Relaxed structures: Fm-3m Na2O(111) on P-3m1 MgBr2(0001)

1 cell of Na2O(111) on 1 of MgBr2(0001), with [1-10] along [11-20]; the film is strained by −1.0% and −1.0% in the plane and +0.9% along its normal. The learned potential PET-MAD placed the film on the substrate, for up to three pairs of terminations. DFT then relaxed up to 6 Å on each side of the interface, with the rest of the substrate held and the rest of the film rigid, and the same atoms of each slab alone.

The interface (6 Br, 3 Mg, 12 Na and 6 O atoms), relaxed in r2SCAN+rVV10:
27
Lattice="3.8236 0 0 -1.9118 3.3114 0 0 0 50.4" pbc="T T F"
Br 1.914 1.105 7.4
Mg 0 0.002 8.903
Br 0.003 2.209 10.398
Br 1.912 1.104 13.657
Mg 0 0 15.155
Br 0 2.208 16.652
Br 1.893 1.128 19.854
Mg 3.804 0.026 21.352
Br -0.019 2.234 22.862
Na 1.858 1.154 25.473
O 3.77 0.05 26.281
Na -0.054 2.258 27.08
Na 3.768 0.051 28.665
O -0.056 2.259 29.473
Na 1.855 1.156 30.27
Na -0.058 2.26 31.858
O 1.854 1.156 32.657
Na 3.766 0.052 33.455
Na 1.854 1.156 35.038
O 3.766 0.052 35.837
Na -0.058 2.26 36.636
Na 3.766 0.052 38.219
O -0.054 2.259 39.014
Na 1.854 1.154 39.804
Na -0.051 2.259 41.383
O 1.86 1.156 42.197
Na 3.772 0.048 43.031

The strained slab of Fm-3m Na2O(111) alone (12 Na and 6 O atoms), relaxed in r2SCAN+rVV10:
18
Lattice="3.8236 0 0 -1.9118 3.3114 0 0 0 30.72" pbc="T T F"
Na 1.849 1.162 6.565
O 3.76 0.058 7.395
Na -0.063 2.266 8.195
Na 3.76 0.058 9.779
O -0.063 2.265 10.585
Na 1.848 1.161 11.382
Na -0.064 2.265 12.964
O 1.848 1.161 13.763
Na 3.76 0.057 14.562
Na 1.848 1.161 16.145
O 3.76 0.057 16.944
Na -0.064 2.265 17.743
Na 3.76 0.057 19.326
O -0.061 2.264 20.121
Na 1.848 1.159 20.911
Na -0.057 2.264 22.49
O 1.854 1.161 23.304
Na 3.766 0.053 24.138
